Relaxed point defects in Cs2TeF6 (P31c)

Each is one defect in a periodic cell, named by the atoms that it adds and removes. Nearby atoms may have rearranged, and its site needn't be the most stable one. Unless it was free, the lattice is the bulk crystal's, which may come from another functional.

One interstitial H atom (Cs12F36HTe6, charge +1), loosely relaxed in r2SCAN+rVV10:
55
Lattice="6.9907 0 -8.7184 -3.4953 6.0541 -8.7184 3.4953 6.0541 8.7184" pbc="T T T"
Cs 3.517 6.036 -13.131
F 4.14 8.253 -11.126
F 5.06 4.477 -11.038
F 1.639 5.356 -10.905
F 6.726 5.53 -9.193
F 2.379 8.915 -9.171
F 4.776 9.636 -9.175
F 5.853 3.168 -9.075
F 1.462 3.502 -9.056
F -0.217 5.416 -8.992
Cs 3.569 5.998 -8.734
F 5.119 7.604 -6.798
F 1.541 6.685 -6.7
F 5.059 0.641 -6.607
F -1.962 7.435 -6.618
F 7.517 10.129 -6.601
F 4.068 4.085 -6.519
Cs 3.512 10.155 -6.392
Cs 7.066 4.037 -6.347
Cs 0.078 4.058 -6.276
Te 0.025 8.074 -6.099
Te 7.066 8.107 -6.071
Te 3.587 2.072 -5.931
F -0.26 6.655 -4.758
F 6.63 6.665 -4.793
F 1.456 8.532 -4.824
F -1.027 9.084 -4.782
F 5.935 9.088 -4.794
F 3.27 0.594 -4.668
F 8.431 8.507 -4.713
F 5.024 2.442 -4.643
F 2.53 3.066 -4.609
Cs 3.591 6.309 -4.622
F 8.442 4.991 -2.468
F -0.034 2.047 -2.287
F 1.977 5.454 -2.263
F 4.106 4.595 -2.208
H 3.066 4.972 -2.229
F 3.974 8.062 -2.237
F 1.588 10.798 -2.186
Cs 6.989 7.999 -2.053
Cs 0.158 8.099 -2.065
Cs 3.382 1.803 -1.934
Te 6.906 3.932 -1.748
Te -0.045 4.001 -1.702
Te 3.562 10.065 -1.622
F 6.6 5.444 -0.499
F 1.352 3.451 -0.428
F 2.44 9.079 -0.34
Cs 0 12.082 0.002
Cs 3.586 6.263 0.193
F 3.991 4.029 2.044
F 1.554 6.615 2.184
F 5.103 7.519 2.26
Cs 3.564 5.977 4.315

One interstitial H atom (Cs12F36HTe6, charge -1), loosely relaxed in r2SCAN+rVV10:
55
Lattice="6.9907 0 -8.7184 -3.4953 6.0541 -8.7184 3.4953 6.0541 8.7184" pbc="T T T"
Cs 3.516 6.137 -13.185
F 3.713 8.516 -11.485
F 5.077 4.904 -10.986
F 1.595 5.346 -10.964
F 5.861 3.192 -9.07
F 1.395 3.555 -9.072
F -0.296 5.412 -9.078
F 6.701 5.565 -9.063
Cs 3.493 6.315 -8.714
F 5.227 9.277 -8.675
Cs 6.927 12.013 -8.732
F 1.9 8.671 -8.604
F -1.848 7.52 -6.787
F 5.031 0.697 -6.612
F 3.915 4.008 -6.606
Cs 3.476 10.055 -6.57
F 7.555 10.165 -6.589
F 1.569 6.522 -6.463
F 5.06 7.282 -6.454
Cs 6.994 4.031 -6.3
Cs 0.014 4.06 -6.349
Te 0.117 8.092 -6.11
Te 6.963 8.13 -6.102
Te 3.442 2.012 -6.022
F -0.345 6.682 -4.792
F 1.481 8.527 -4.751
F 8.416 8.56 -4.815
F -1.042 9.056 -4.834
F 5.889 9.166 -4.806
F 3.156 0.548 -4.738
F 4.842 2.465 -4.728
F 2.383 3.008 -4.693
F 6.758 6.747 -4.708
Cs 3.559 5.962 -4.291
H 6.77 4.918 -3.118
F 4.046 8.048 -2.253
F 1.574 10.781 -2.266
F 0.311 2.054 -2.204
F 1.499 5.542 -2.216
F 8.776 4.785 -2.146
Cs 7.04 8.375 -2.103
F 4.844 4.378 -2.003
Cs -0.134 8.196 -2.026
Cs 3.434 1.906 -1.878
Te 0.003 4.14 -1.655
Te 3.515 10.054 -1.688
Te 6.899 4.142 -1.618
F 6.747 5.975 -0.653
F 1.401 3.659 -0.369
F 2.396 9.043 -0.427
Cs 3.516 6.069 0.014
F 1.445 6.696 2.057
F 3.905 4.119 2.175
F 4.916 7.469 2.196
Cs 3.419 6.056 4.368

One interstitial H atom (Cs12F36HTe6, atomic moments summing to 0.7 μB), loosely relaxed in r2SCAN+rVV10:
55
Lattice="6.9907 0 -8.7184 -3.4953 6.0541 -8.7184 3.4953 6.0541 8.7184" pbc="T T T"
Cs 3.534 6.094 -13.134
F 4.175 8.171 -11.106
F 4.997 4.463 -11.024
F 1.649 5.362 -10.953
F 6.654 5.509 -9.171
F 5.816 3.146 -9.052
F 1.52 3.497 -9.09
F 2.206 8.823 -9.123
F -0.15 5.401 -9.021
Cs 3.559 6.06 -8.762
F 5.441 9.546 -8.827
F 1.562 6.635 -6.664
F -1.915 7.477 -6.654
F 5.125 7.46 -6.725
F 5.077 0.7 -6.622
F 4.037 4.058 -6.54
Cs 3.568 10.13 -6.543
F 7.631 10.188 -6.525
Cs 7.046 4.04 -6.305
Cs 0.086 4.068 -6.291
Te 0.066 8.088 -6.119
Te 7.046 8.146 -6.128
Te 3.546 2.055 -5.971
F -0.247 6.677 -4.778
F 6.669 6.703 -4.83
F 1.501 8.546 -4.847
F 8.444 8.477 -4.771
F -0.996 9.088 -4.806
F 5.93 9.122 -4.825
F 3.244 0.564 -4.717
F 4.965 2.444 -4.677
F 2.504 3.048 -4.627
Cs 3.603 6.265 -4.584
F 8.473 5.087 -2.45
F -0.082 2.038 -2.285
F 1.773 5.56 -2.257
F 3.849 4.57 -2.207
H 2.865 4.994 -2.219
F 4.021 8.027 -2.242
F 1.682 10.848 -2.235
Cs 7.029 7.921 -2.092
Cs 3.378 1.783 -1.954
Cs 0.137 8.149 -2.033
Te -0.104 3.997 -1.685
Te 3.612 10.051 -1.653
Te 7.032 3.896 -1.558
F 1.324 3.466 -0.437
F 6.464 5.578 -0.435
F 2.483 9.087 -0.36
Cs 0.009 12.018 -0.021
Cs 3.591 6.254 0.172
F 3.976 4.061 2.056
F 1.483 6.639 2.081
F 5.021 7.537 2.276
Cs 3.515 5.979 4.317
